Relaxed structures from a DFT study of interstitial O at the (114)[1-10] symmetric tilt grain boundary in C11b MoSi2

They can include metastable forms and reference structures, such as a clean host or a free molecule. Learned potentials proposed many of the starting structures, and made any amorphous part.

A periodic cell (Mo48OSi96), relaxed in r2SCAN with the first 24 atoms held:
145
Lattice="6.792 -5.9819 0 6.792 5.9819 0 0 0 24.0344" pbc="T T T"
Si 7.597 -3.349 0.242
Si 5.333 2.633 0.242
Si 9.861 2.633 0.242
Mo 2.32 -0.952 0.492
Mo 6.848 -0.952 0.492
Mo 11.376 -0.952 0.492
Si 2.655 1.518 0.981
Si 7.183 1.518 0.981
Si 11.711 1.518 0.981
Si 4.716 -1.73 1.651
Si 9.244 -1.73 1.651
Si 6.98 4.252 1.651
Si 2.054 0.121 22.04
Si 6.582 0.121 22.04
Si 11.11 0.121 22.04
Si 6.552 -2.538 22.349
Si 4.288 3.444 22.349
Si 8.816 3.444 22.349
Mo 6.556 -5.119 22.925
Mo 4.292 0.863 22.925
Mo 8.82 0.863 22.925
Si 4.53 -1.563 23.307
Si 9.058 -1.563 23.307
Si 6.794 4.419 23.307
Mo 7.037 -5.203 2.049
Mo 9.302 0.781 2.05
Mo 4.773 0.781 2.05
Si 6.962 -2.635 2.547
Si 4.699 3.347 2.551
Si 9.227 3.347 2.551
Si 11.535 -0.05 3.001
Si 2.478 -0.05 3.001
Si 7.007 -0.048 2.999
Mo 4.729 -3.477 3.498
Mo 9.257 -3.476 3.497
Mo 6.993 2.508 3.501
Si 4.733 -0.899 4.039
Si 9.261 -0.9 4.039
Si 6.997 5.08 4.042
Si 6.992 -4.333 4.473
Si 4.727 1.651 4.479
Si 9.256 1.651 4.478
Mo 2.471 -1.769 4.976
Mo 6.999 -1.771 4.964
Mo 11.53 -1.769 4.976
Si 2.465 0.788 5.49
Si 6.995 0.788 5.49
Si 11.524 0.786 5.487
Si 4.729 -2.621 5.956
Si 9.261 -2.621 5.956
Si 6.994 3.359 5.965
Mo 4.728 -0.051 6.444
Mo 9.264 -0.051 6.444
Mo 0.204 -0.057 6.454
Si 6.99 -3.466 6.955
Si 4.727 2.517 6.989
Si 9.259 2.517 6.986
Si 6.994 -0.895 7.441
Si 2.462 -0.895 7.458
Si 11.521 -0.896 7.459
Mo 2.459 1.645 7.935
Mo 6.99 1.647 7.947
Mo 11.514 1.639 7.933
Si 4.72 -1.736 8.445
Si 9.252 -1.744 8.437
Si 6.987 4.24 8.464
Si 6.989 -5.189 8.9
Si 4.73 0.791 8.89
Si 9.262 0.785 8.887
Mo 6.975 -2.64 9.291
Mo 4.712 3.355 9.396
Mo 9.247 3.351 9.391
Si 2.469 -0.11 9.997
Si 6.99 -0.131 9.997
Si 11.537 -0.111 10.016
Si 4.769 -3.452 10.288
Si 9.22 -3.434 10.308
Si 7.031 2.544 10.318
Mo 9.317 -0.856 10.867
Mo 4.713 -0.837 10.858
Mo 7.027 5.126 10.908
Si 6.8 -4.344 11.309
Si 4.512 1.581 11.256
Si 9.056 1.565 11.277
Si 3.74 -2.643 12.234
O 6.935 -2.622 12.15
Si 5.99 3.344 12.246
Si 8.648 -2.589 12.41
Mo 2.226 0.937 12.52
Mo 11.285 0.936 12.521
Mo 6.721 0.966 12.534
Si 1.893 -1.547 13.012
Si 10.973 -1.493 13.027
Si 6.477 -1.39 13.168
Si 6.623 -4.389 13.749
Si 4.361 1.723 13.665
Si 8.878 1.709 13.674
Mo 4.308 -0.799 14.08
Mo 8.839 -0.781 14.137
Mo 6.559 5.15 14.114
Si 4.391 -3.357 14.561
Si 8.869 -3.384 14.633
Si 6.63 2.617 14.582
Si 2.067 0.026 15.038
Si 11.128 0.045 15.05
Si 6.595 0.075 15.108
Mo 8.873 3.468 15.538
Mo 6.603 -2.521 15.566
Mo 4.329 3.461 15.553
Si 6.595 -5.108 16.112
Si 4.324 0.897 16.083
Si 8.871 0.908 16.091
Si 4.337 -1.664 16.518
Si 8.865 -1.657 16.54
Si 6.602 4.311 16.53
Mo 2.06 1.757 17.035
Mo 6.589 1.767 17.033
Mo 11.123 1.764 17.024
Si 2.068 -0.797 17.535
Si 6.592 -0.798 17.549
Si 11.12 -0.795 17.541
Si 6.591 -3.368 18.015
Si 4.327 2.616 18.009
Si 8.858 2.616 18.005
Mo 13.382 0.046 18.506
Mo 4.324 0.05 18.498
Mo 8.854 0.053 18.506
Si 4.324 -2.519 19.031
Si 8.853 -2.521 19.037
Si 6.588 3.463 19.036
Si 2.06 0.892 19.504
Si 6.588 0.895 19.502
Si 11.117 0.896 19.499
Mo 2.063 -1.647 19.989
Mo 6.59 -1.646 19.991
Mo 11.117 -1.646 19.991
Si 6.588 -4.24 20.5
Si 4.324 1.744 20.498
Si 8.853 1.744 20.498
Si 4.317 -0.786 20.935
Si 8.846 -0.785 20.936
Si 6.581 5.194 20.938
Mo 4.333 -3.352 21.433
Mo 8.86 -3.353 21.435
Mo 6.596 2.63 21.435

A periodic cell (Mo48OSi96), relaxed in r2SCAN with the first 24 atoms held:
145
Lattice="6.792 -5.9819 0 6.792 5.9819 0 0 0 24.0344" pbc="T T T"
Si 7.597 -3.349 0.242
Si 5.333 2.633 0.242
Si 9.861 2.633 0.242
Mo 2.32 -0.952 0.492
Mo 6.848 -0.952 0.492
Mo 11.376 -0.952 0.492
Si 2.655 1.518 0.981
Si 7.183 1.518 0.981
Si 11.711 1.518 0.981
Si 4.716 -1.73 1.651
Si 9.244 -1.73 1.651
Si 6.98 4.252 1.651
Si 2.054 0.121 22.04
Si 6.582 0.121 22.04
Si 11.11 0.121 22.04
Si 6.552 -2.538 22.349
Si 4.288 3.444 22.349
Si 8.816 3.444 22.349
Mo 6.556 -5.119 22.925
Mo 4.292 0.863 22.925
Mo 8.82 0.863 22.925
Si 4.53 -1.563 23.307
Si 9.058 -1.563 23.307
Si 6.794 4.419 23.307
Mo 7.016 -5.202 2.051
Mo 4.753 0.78 2.052
Mo 9.28 0.779 2.051
Si 6.945 -2.633 2.547
Si 4.681 3.348 2.545
Si 9.209 3.348 2.544
Si 2.455 -0.047 2.994
Si 6.982 -0.048 2.997
Si 11.51 -0.047 2.996
Mo 4.699 -3.471 3.502
Mo 9.229 -3.472 3.499
Mo 6.965 2.509 3.501
Si 4.698 -0.897 4.036
Si 9.225 -0.897 4.034
Si 6.96 5.086 4.032
Si 6.954 -4.324 4.471
Si 4.693 1.656 4.471
Si 9.219 1.653 4.468
Mo 2.43 -1.763 4.968
Mo 6.957 -1.762 4.974
Mo 11.488 -1.764 4.969
Si 2.421 0.798 5.477
Si 6.949 0.792 5.484
Si 11.473 0.797 5.484
Si 9.211 -2.61 5.946
Si 6.945 3.367 5.947
Si 4.683 -2.612 5.952
Mo 0.149 -0.042 6.438
Mo 9.206 -0.048 6.444
Mo 4.678 -0.046 6.452
Si 6.932 -3.448 6.98
Si 4.676 2.526 6.972
Si 9.192 2.516 6.955
Si 2.402 -0.894 7.411
Si 11.462 -0.888 7.435
Si 6.931 -0.887 7.453
Mo 6.933 1.649 7.936
Mo 2.396 1.669 7.92
Mo 11.436 1.663 7.935
Si 4.657 -1.745 8.445
Si 9.188 -1.743 8.443
Si 6.912 4.242 8.422
Si 6.895 -5.157 8.862
Si 4.683 0.806 8.886
Si 9.178 0.788 8.866
Mo 6.897 -2.613 9.384
Mo 4.668 3.356 9.356
Mo 9.16 3.379 9.367
Si 2.376 -0.009 9.828
Si 6.92 -0.117 10.023
Si 11.409 -0.094 9.957
Si 4.624 -3.426 10.349
Si 9.251 -3.421 10.311
Si 6.953 2.519 10.323
Mo 6.9 5.17 10.812
Mo 4.563 -0.86 10.893
Mo 9.217 -0.885 10.868
Si 9.083 1.514 11.227
Si 6.759 -4.376 11.265
Si 4.53 1.624 11.299
Si 2.181 -1.384 11.773
Si 8.3 -2.662 12.302
Si 6.104 3.364 12.338
Si 4.184 -2.647 12.55
Mo 6.767 0.922 12.486
Mo 11.31 0.905 12.474
Mo 2.232 0.952 12.467
O 9.209 3.297 12.749
Si 10.982 -1.561 12.999
Si 6.531 -1.508 13.084
Si 6.67 -4.308 13.691
Si 4.403 1.699 13.693
Si 8.894 1.731 13.675
Mo 4.463 -0.762 14.148
Mo 8.886 -0.802 14.084
Mo 6.608 5.173 14.088
Si 8.946 -3.388 14.596
Si 6.74 2.641 14.589
Si 4.405 -3.406 14.726
Si 2.114 -0.052 14.987
Si 11.214 0.004 15.033
Si 6.65 0.048 15.066
Mo 4.383 3.454 15.544
Mo 6.659 -2.539 15.574
Mo 8.929 3.416 15.68
Si 6.665 -5.117 16.083
Si 4.372 0.891 16.094
Si 8.919 0.877 16.092
Si 8.917 -1.677 16.524
Si 6.653 4.31 16.525
Si 4.384 -1.655 16.553
Mo 2.11 1.741 17.022
Mo 6.633 1.751 17.033
Mo 11.178 1.732 17.06
Si 2.109 -0.803 17.537
Si 6.637 -0.802 17.542
Si 11.163 -0.807 17.533
Si 6.634 -3.378 18.015
Si 4.368 2.608 18.002
Si 8.896 2.615 18.026
Mo 4.365 0.047 18.52
Mo 8.889 0.037 18.509
Mo 13.415 0.041 18.513
Si 4.356 -2.529 19.044
Si 8.882 -2.531 19.029
Si 6.619 3.455 19.034
Si 2.088 0.885 19.501
Si 6.617 0.89 19.502
Si 11.145 0.882 19.513
Mo 2.085 -1.655 20.006
Mo 6.615 -1.652 19.998
Mo 11.139 -1.654 19.995
Si 6.608 -4.244 20.498
Si 4.343 1.74 20.497
Si 8.87 1.738 20.499
Si 4.332 -0.788 20.937
Si 8.861 -0.791 20.936
Si 6.598 5.192 20.936
Mo 4.345 -3.357 21.445
Mo 8.873 -3.354 21.437
Mo 6.609 2.627 21.44

A periodic cell (Mo48OSi96), relaxed in r2SCAN with the first 24 atoms held:
145
Lattice="6.792 -5.9819 0 6.792 5.9819 0 0 0 24.0344" pbc="T T T"
Si 7.597 -3.349 0.242
Si 5.333 2.633 0.242
Si 9.861 2.633 0.242
Mo 2.32 -0.952 0.492
Mo 6.848 -0.952 0.492
Mo 11.376 -0.952 0.492
Si 2.655 1.518 0.981
Si 7.183 1.518 0.981
Si 11.711 1.518 0.981
Si 4.716 -1.73 1.651
Si 9.244 -1.73 1.651
Si 6.98 4.252 1.651
Si 2.054 0.121 22.04
Si 6.582 0.121 22.04
Si 11.11 0.121 22.04
Si 6.552 -2.538 22.349
Si 4.288 3.444 22.349
Si 8.816 3.444 22.349
Mo 6.556 -5.119 22.925
Mo 4.292 0.863 22.925
Mo 8.82 0.863 22.925
Si 4.53 -1.563 23.307
Si 9.058 -1.563 23.307
Si 6.794 4.419 23.307
Mo 7.047 -5.202 2.053
Mo 4.785 0.78 2.052
Mo 9.312 0.78 2.055
Si 9.235 3.346 2.549
Si 6.971 -2.635 2.55
Si 4.708 3.348 2.55
Si 2.491 -0.052 2.996
Si 7.019 -0.052 2.999
Si 11.547 -0.051 3
Mo 4.742 -3.478 3.502
Mo 9.271 -3.478 3.498
Mo 7.008 2.504 3.501
Si 4.75 -0.904 4.036
Si 9.278 -0.903 4.042
Si 7.014 5.08 4.039
Si 7.008 -4.333 4.476
Si 4.745 1.649 4.473
Si 9.273 1.647 4.478
Mo 2.492 -1.774 4.975
Mo 7.019 -1.772 4.98
Mo 11.547 -1.772 4.977
Si 2.489 0.781 5.478
Si 7.018 0.785 5.489
Si 11.543 0.786 5.495
Si 4.752 -2.626 5.96
Si 9.281 -2.626 5.955
Si 7.02 3.356 5.956
Mo 0.228 -0.056 6.448
Mo 4.761 -0.061 6.441
Mo 9.282 -0.06 6.459
Si 7.015 -3.474 6.981
Si 4.76 2.513 6.972
Si 9.284 2.509 6.98
Si 2.494 -0.897 7.449
Si 7.018 -0.903 7.454
Si 11.553 -0.896 7.455
Mo 2.489 1.64 7.911
Mo 7.022 1.639 7.94
Mo 11.551 1.642 7.95
Si 4.749 -1.751 8.443
Si 7.026 4.233 8.43
Si 9.283 -1.742 8.453
Si 7.041 -5.203 8.89
Si 4.747 0.764 8.856
Si 9.296 0.789 8.901
Mo 6.998 -2.632 9.415
Mo 4.749 3.337 9.374
Mo 9.276 3.351 9.366
Si 7.039 -0.112 10
Si 11.564 -0.136 10.025
Si 2.543 -0.086 10.052
Si 9.293 -3.476 10.234
Si 4.733 -3.425 10.332
Si 7.072 2.55 10.313
Mo 4.805 -0.867 10.857
Mo 9.322 -0.874 10.903
Mo 7.113 5.101 10.857
Si 4.758 1.591 11.187
Si 6.677 -4.489 11.259
Si 9.097 1.592 11.271
Si 8.055 -2.64 12.058
Si 3.804 -2.578 12.315
Si 6.17 3.413 12.305
Mo 1.99 0.949 12.547
Mo 6.822 0.959 12.487
Mo 11.216 0.983 12.547
O 3.716 2.058 12.483
Si 1.869 -1.525 13.001
Si 10.99 -1.506 12.972
Si 6.388 -1.501 13.075
Si 6.574 -4.242 13.668
Si 8.905 1.731 13.668
Si 4.591 1.605 13.841
Mo 4.251 -0.804 14.138
Mo 8.816 -0.795 14.066
Mo 6.557 5.218 14.11
Si 4.34 -3.367 14.604
Si 8.807 -3.337 14.61
Si 6.669 2.66 14.604
Si 11.096 0.029 15.035
Si 2.029 0.075 15.043
Si 6.594 0.037 15.058
Mo 4.32 3.446 15.537
Mo 6.567 -2.495 15.556
Mo 8.849 3.474 15.554
Si 6.571 -5.077 16.085
Si 4.265 0.875 16.135
Si 8.851 0.896 16.07
Si 4.308 -1.658 16.545
Si 8.852 -1.651 16.513
Si 6.573 4.335 16.527
Mo 2.035 1.77 17.048
Mo 6.574 1.767 17.024
Mo 11.101 1.766 17.03
Si 2.04 -0.787 17.542
Si 6.576 -0.788 17.544
Si 11.103 -0.791 17.531
Si 6.57 -3.361 18.015
Si 4.313 2.624 18.008
Si 8.837 2.619 18.006
Mo 4.31 0.052 18.517
Mo 8.839 0.054 18.497
Mo 13.362 0.053 18.505
Si 4.308 -2.518 19.037
Si 8.838 -2.515 19.034
Si 6.576 3.465 19.032
Si 2.043 0.899 19.505
Si 6.579 0.899 19.499
Si 11.103 0.895 19.5
Mo 2.051 -1.645 19.992
Mo 6.578 -1.643 19.992
Mo 11.108 -1.644 19.988
Si 6.579 -4.237 20.499
Si 4.316 1.746 20.499
Si 8.844 1.745 20.496
Si 4.309 -0.786 20.941
Si 8.84 -0.784 20.934
Si 6.574 5.197 20.936
Mo 4.326 -3.352 21.437
Mo 8.854 -3.35 21.438
Mo 6.591 2.631 21.436

A periodic cell (Mo48OSi96), relaxed in r2SCAN with the first 24 atoms held:
145
Lattice="6.792 -5.9819 0 6.792 5.9819 0 0 0 24.0344" pbc="T T T"
Si 7.597 -3.349 0.242
Si 5.333 2.633 0.242
Si 9.861 2.633 0.242
Mo 2.32 -0.952 0.492
Mo 6.848 -0.952 0.492
Mo 11.376 -0.952 0.492
Si 2.655 1.518 0.981
Si 7.183 1.518 0.981
Si 11.711 1.518 0.981
Si 4.716 -1.73 1.651
Si 9.244 -1.73 1.651
Si 6.98 4.252 1.651
Si 2.054 0.121 22.04
Si 6.582 0.121 22.04
Si 11.11 0.121 22.04
Si 6.552 -2.538 22.349
Si 4.288 3.444 22.349
Si 8.816 3.444 22.349
Mo 6.556 -5.119 22.925
Mo 4.292 0.863 22.925
Mo 8.82 0.863 22.925
Si 4.53 -1.563 23.307
Si 9.058 -1.563 23.307
Si 6.794 4.419 23.307
Mo 7.054 -5.203 2.06
Mo 4.79 0.78 2.057
Mo 9.319 0.779 2.059
Si 6.977 -2.637 2.548
Si 9.241 3.344 2.546
Si 4.713 3.345 2.55
Si 2.499 -0.054 2.997
Si 7.028 -0.053 2.998
Si 11.555 -0.055 2.998
Mo 4.752 -3.482 3.505
Mo 9.28 -3.48 3.507
Mo 7.017 2.502 3.505
Si 4.764 -0.907 4.033
Si 9.289 -0.906 4.039
Si 7.024 5.076 4.042
Si 7.02 -4.338 4.477
Si 4.757 1.645 4.474
Si 9.284 1.646 4.476
Mo 2.504 -1.776 4.978
Mo 7.033 -1.778 4.979
Mo 11.56 -1.78 4.987
Si 2.5 0.781 5.489
Si 7.037 0.781 5.49
Si 11.56 0.779 5.491
Si 4.773 -2.634 5.952
Si 9.297 -2.631 5.956
Si 7.032 3.352 5.96
Mo 4.774 -0.065 6.444
Mo 0.245 -0.063 6.464
Mo 9.305 -0.064 6.454
Si 7.042 -3.479 6.976
Si 4.772 2.501 6.984
Si 9.304 2.504 6.985
Si 2.524 -0.93 7.414
Si 7.038 -0.905 7.449
Si 11.569 -0.905 7.45
Mo 7.053 1.644 7.95
Mo 11.558 1.637 7.949
Mo 2.514 1.607 7.975
Si 4.769 -1.773 8.439
Si 9.294 -1.736 8.425
Si 7.031 4.231 8.461
Si 4.86 0.755 8.841
Si 7.002 -5.18 8.909
Si 9.322 0.776 8.898
Mo 7.03 -2.637 9.356
Mo 4.76 3.317 9.392
Mo 9.295 3.351 9.401
Si 2.393 -0.169 9.845
Si 7.111 -0.117 10.02
Si 11.579 -0.111 10.013
Si 4.821 -3.454 10.337
Si 9.287 -3.302 10.286
Si 7.05 2.556 10.351
Mo 4.963 -0.968 10.912
Mo 9.371 -0.865 10.871
Mo 7.041 5.129 10.919
O 3.36 0.371 11.178
Si 4.623 1.609 11.223
Si 6.833 -4.387 11.299
Si 9.056 1.548 11.291
Si 3.729 -2.611 12.242
Si 8.366 -2.62 12.303
Si 6.052 3.395 12.333
Mo 6.653 0.968 12.54
Mo 11.259 0.951 12.509
Mo 2.042 0.955 12.731
Si 6.403 -1.549 12.992
Si 10.928 -1.529 13.027
Si 1.863 -1.535 13.081
Si 6.559 -4.239 13.689
Si 4.296 1.739 13.655
Si 8.841 1.754 13.667
Mo 4.256 -0.786 14.104
Mo 8.778 -0.764 14.077
Mo 6.516 5.212 14.11
Si 8.828 -3.35 14.64
Si 4.321 -3.338 14.585
Si 6.575 2.628 14.616
Si 6.541 0.051 15.033
Si 11.076 0.06 15.037
Si 2.018 0.059 15.094
Mo 6.551 -2.49 15.544
Mo 4.288 3.486 15.547
Mo 8.819 3.479 15.55
Si 6.552 -5.068 16.095
Si 4.29 0.914 16.082
Si 8.818 0.909 16.076
Si 4.298 -1.64 16.52
Si 8.822 -1.638 16.52
Si 6.56 4.336 16.532
Mo 6.554 1.776 17.029
Mo 11.081 1.778 17.022
Mo 2.027 1.776 17.053
Si 2.033 -0.783 17.547
Si 6.559 -0.78 17.534
Si 11.087 -0.782 17.534
Si 6.558 -3.351 18.008
Si 4.298 2.628 18.01
Si 8.826 2.625 18.01
Mo 4.298 0.06 18.502
Mo 8.825 0.063 18.497
Mo 13.352 0.061 18.503
Si 4.301 -2.51 19.032
Si 8.829 -2.508 19.035
Si 6.565 3.471 19.034
Si 2.038 0.902 19.507
Si 6.566 0.902 19.5
Si 11.093 0.903 19.498
Mo 2.044 -1.641 19.992
Mo 6.572 -1.639 19.99
Mo 11.101 -1.638 19.991
Si 6.572 -4.233 20.497
Si 4.31 1.749 20.497
Si 8.838 1.748 20.496
Si 4.307 -0.782 20.935
Si 8.834 -0.781 20.934
Si 6.569 5.2 20.937
Mo 4.322 -3.349 21.436
Mo 8.85 -3.349 21.439
Mo 6.586 2.632 21.437

A periodic cell (Mo48OSi96), relaxed in r2SCAN with the first 24 atoms held:
145
Lattice="6.792 -5.9819 0 6.792 5.9819 0 0 0 24.0344" pbc="T T T"
Si 7.597 -3.349 0.242
Si 5.333 2.633 0.242
Si 9.861 2.633 0.242
Mo 2.32 -0.952 0.492
Mo 6.848 -0.952 0.492
Mo 11.376 -0.952 0.492
Si 2.655 1.518 0.981
Si 7.183 1.518 0.981
Si 11.711 1.518 0.981
Si 4.716 -1.73 1.651
Si 9.244 -1.73 1.651
Si 6.98 4.252 1.651
Si 2.054 0.121 22.04
Si 6.582 0.121 22.04
Si 11.11 0.121 22.04
Si 6.552 -2.538 22.349
Si 4.288 3.444 22.349
Si 8.816 3.444 22.349
Mo 6.556 -5.119 22.925
Mo 4.292 0.863 22.925
Mo 8.82 0.863 22.925
Si 4.53 -1.563 23.307
Si 9.058 -1.563 23.307
Si 6.794 4.419 23.307
Mo 7.037 -5.205 2.052
Mo 4.773 0.776 2.053
Mo 9.301 0.777 2.052
Si 6.962 -2.639 2.548
Si 4.699 3.343 2.547
Si 9.226 3.343 2.548
Si 2.479 -0.057 2.995
Si 7.006 -0.055 2.998
Si 11.536 -0.054 2.996
Mo 4.73 -3.481 3.499
Mo 9.257 -3.483 3.497
Mo 6.992 2.5 3.498
Si 4.733 -0.908 4.039
Si 9.261 -0.907 4.034
Si 6.997 5.075 4.037
Si 6.991 -4.338 4.474
Si 4.728 1.643 4.473
Si 9.255 1.643 4.472
Mo 2.472 -1.779 4.973
Mo 7 -1.779 4.978
Mo 11.527 -1.779 4.972
Si 2.468 0.769 5.475
Si 6.994 0.779 5.487
Si 11.522 0.78 5.485
Si 9.259 -2.634 5.946
Si 4.731 -2.632 5.957
Si 6.994 3.349 5.953
Mo 0.205 -0.066 6.447
Mo 9.258 -0.067 6.433
Mo 4.732 -0.068 6.451
Si 6.994 -3.485 6.978
Si 4.73 2.503 6.973
Si 9.257 2.505 6.977
Si 2.467 -0.913 7.449
Si 11.524 -0.909 7.439
Si 6.99 -0.909 7.451
Mo 2.458 1.622 7.919
Mo 6.978 1.637 7.935
Mo 11.527 1.635 7.934
Si 9.251 -1.738 8.418
Si 6.988 4.22 8.441
Si 4.73 -1.759 8.452
Si 7 -5.217 8.884
Si 4.734 0.768 8.893
Si 9.262 0.801 8.863
Mo 6.971 -2.67 9.42
Mo 4.717 3.338 9.364
Mo 9.241 3.341 9.373
Si 2.476 -0.154 10.014
Si 6.988 -0.118 9.996
Si 11.508 -0.141 9.976
Si 9.323 -3.541 10.21
Si 4.711 -3.445 10.312
Si 7.01 2.521 10.312
Mo 9.254 -0.831 10.758
Mo 4.752 -0.875 10.888
Mo 7.027 5.078 10.882
Si 6.649 -4.541 11.263
Si 4.543 1.571 11.293
Si 9.034 1.565 11.27
Si 8.036 -2.768 11.97
Si 3.755 -2.648 12.295
Si 6.014 3.339 12.273
O 9.482 -1.936 12.504
Mo 2.185 0.942 12.505
Mo 11.236 0.903 12.522
Mo 6.733 0.955 12.521
Si 1.888 -1.534 12.994
Si 6.497 -1.495 13.077
Si 11.041 -1.553 13.176
Si 6.622 -4.266 13.67
Si 4.347 1.717 13.676
Si 8.861 1.71 13.684
Mo 4.307 -0.796 14.085
Mo 6.6 5.219 14.113
Mo 8.856 -0.744 14.205
Si 4.363 -3.359 14.595
Si 6.635 2.628 14.593
Si 8.866 -3.399 14.652
Si 2.079 0.033 15.042
Si 6.614 0.06 15.062
Si 11.137 0.066 15.071
Mo 6.592 -2.512 15.543
Mo 8.87 3.476 15.547
Mo 4.34 3.473 15.557
Si 6.603 -5.075 16.088
Si 4.333 0.899 16.079
Si 8.864 0.918 16.107
Si 4.338 -1.649 16.522
Si 8.86 -1.634 16.548
Si 6.605 4.337 16.528
Mo 2.066 1.77 17.039
Mo 6.58 1.783 17.035
Mo 11.127 1.776 17.033
Si 2.067 -0.787 17.538
Si 6.592 -0.782 17.542
Si 11.124 -0.784 17.549
Si 6.595 -3.358 18.013
Si 4.327 2.618 18.023
Si 8.855 2.627 18.008
Mo 4.325 0.057 18.501
Mo 8.853 0.06 18.518
Mo 13.384 0.059 18.505
Si 4.324 -2.512 19.034
Si 8.851 -2.512 19.04
Si 6.589 3.471 19.036
Si 2.06 0.897 19.507
Si 6.588 0.903 19.501
Si 11.117 0.903 19.503
Mo 2.062 -1.64 19.992
Mo 6.589 -1.641 19.991
Mo 11.118 -1.641 19.994
Si 6.588 -4.234 20.499
Si 4.324 1.747 20.5
Si 8.852 1.749 20.5
Si 4.318 -0.783 20.935
Si 8.845 -0.782 20.939
Si 6.582 5.2 20.937
Mo 8.86 -3.35 21.438
Mo 4.333 -3.349 21.437
Mo 6.595 2.633 21.437

A periodic cell (Mo48OSi96), relaxed in r2SCAN with the first 24 atoms held:
145
Lattice="6.792 -5.9819 0 6.792 5.9819 0 0 0 24.0344" pbc="T T T"
Si 7.597 -3.349 0.242
Si 5.333 2.633 0.242
Si 9.861 2.633 0.242
Mo 2.32 -0.952 0.492
Mo 6.848 -0.952 0.492
Mo 11.376 -0.952 0.492
Si 2.655 1.518 0.981
Si 7.183 1.518 0.981
Si 11.711 1.518 0.981
Si 4.716 -1.73 1.651
Si 9.244 -1.73 1.651
Si 6.98 4.252 1.651
Si 2.054 0.121 22.04
Si 6.582 0.121 22.04
Si 11.11 0.121 22.04
Si 6.552 -2.538 22.349
Si 4.288 3.444 22.349
Si 8.816 3.444 22.349
Mo 6.556 -5.119 22.925
Mo 4.292 0.863 22.925
Mo 8.82 0.863 22.925
Si 4.53 -1.563 23.307
Si 9.058 -1.563 23.307
Si 6.794 4.419 23.307
Mo 7.041 -5.201 2.053
Mo 4.777 0.783 2.054
Mo 9.305 0.782 2.054
Si 6.966 -2.633 2.548
Si 9.229 3.348 2.549
Si 4.702 3.349 2.55
Si 2.483 -0.048 2.998
Si 7.011 -0.047 2.999
Si 11.539 -0.048 3
Mo 4.734 -3.474 3.5
Mo 9.262 -3.473 3.505
Mo 6.997 2.508 3.503
Si 4.739 -0.897 4.04
Si 9.265 -0.895 4.044
Si 7.002 5.083 4.039
Si 6.996 -4.33 4.473
Si 4.733 1.655 4.479
Si 9.262 1.653 4.478
Mo 2.479 -1.768 4.975
Mo 7.007 -1.767 4.973
Mo 11.533 -1.766 4.981
Si 2.475 0.784 5.483
Si 7 0.79 5.493
Si 11.53 0.791 5.494
Si 4.735 -2.618 5.951
Si 9.268 -2.614 5.961
Si 7.003 3.36 5.958
Mo 0.216 -0.053 6.447
Mo 4.734 -0.046 6.454
Mo 9.269 -0.046 6.457
Si 7.003 -3.469 6.958
Si 4.736 2.522 6.988
Si 9.272 2.519 6.985
Si 2.477 -0.893 7.448
Si 7 -0.905 7.452
Si 11.535 -0.889 7.455
Mo 11.549 1.649 7.944
Mo 6.998 1.652 7.945
Mo 2.464 1.649 7.955
Si 4.74 -1.743 8.437
Si 7.003 4.228 8.43
Si 9.261 -1.704 8.454
Si 7.017 -5.21 8.895
Si 4.744 0.79 8.895
Si 9.303 0.81 8.92
Mo 6.918 -2.652 9.326
Mo 4.71 3.362 9.391
Mo 9.262 3.364 9.374
Si 2.484 -0.176 10.02
Si 7.019 -0.084 9.968
Si 11.568 -0.095 10
Si 9.38 -3.661 10.31
Si 4.751 -3.425 10.331
Si 7.013 2.544 10.313
O 8.338 -2.445 10.944
Mo 4.79 -0.862 10.888
Mo 9.399 -0.693 10.931
Mo 7.062 5.051 10.865
Si 6.653 -4.581 11.319
Si 4.59 1.578 11.31
Si 9.043 1.659 11.29
Si 3.771 -2.609 12.291
Si 6.054 3.369 12.298
Mo 2.203 0.904 12.511
Mo 6.732 0.978 12.514
Si 8.132 -2.75 12.61
Mo 11.194 0.96 12.567
Si 1.859 -1.555 13.002
Si 6.348 -1.454 12.969
Si 10.958 -1.548 13.057
Si 6.527 -4.305 13.714
Si 4.342 1.708 13.686
Si 8.864 1.698 13.685
Mo 4.28 -0.79 14.102
Mo 8.841 -0.809 14.104
Mo 6.542 5.193 14.1
Si 4.337 -3.355 14.596
Si 6.621 2.611 14.596
Si 8.941 -3.411 14.69
Si 2.041 0.019 15.049
Si 6.586 0.034 15.033
Si 11.104 0.041 15.057
Mo 6.598 -2.52 15.546
Mo 8.846 3.469 15.543
Mo 4.332 3.459 15.556
Si 6.584 -5.094 16.098
Si 4.33 0.883 16.089
Si 8.851 0.897 16.087
Si 4.329 -1.665 16.526
Si 8.859 -1.652 16.536
Si 6.593 4.323 16.525
Mo 2.055 1.754 17.04
Mo 6.584 1.76 17.024
Mo 11.11 1.761 17.031
Si 2.059 -0.798 17.54
Si 6.585 -0.794 17.535
Si 11.118 -0.794 17.543
Si 6.585 -3.362 18.004
Si 4.326 2.612 18.015
Si 8.848 2.614 18.006
Mo 4.319 0.048 18.501
Mo 8.848 0.048 18.498
Mo 13.376 0.049 18.503
Si 4.319 -2.522 19.033
Si 8.848 -2.522 19.038
Si 6.584 3.461 19.033
Si 2.055 0.888 19.51
Si 6.583 0.893 19.499
Si 11.112 0.894 19.501
Mo 2.058 -1.648 19.989
Mo 6.586 -1.647 19.987
Mo 11.114 -1.647 19.99
Si 6.585 -4.239 20.497
Si 4.322 1.742 20.499
Si 8.849 1.742 20.498
Si 4.315 -0.788 20.936
Si 8.843 -0.786 20.935
Si 6.579 5.194 20.937
Mo 4.33 -3.353 21.433
Mo 8.858 -3.353 21.435
Mo 6.594 2.629 21.433
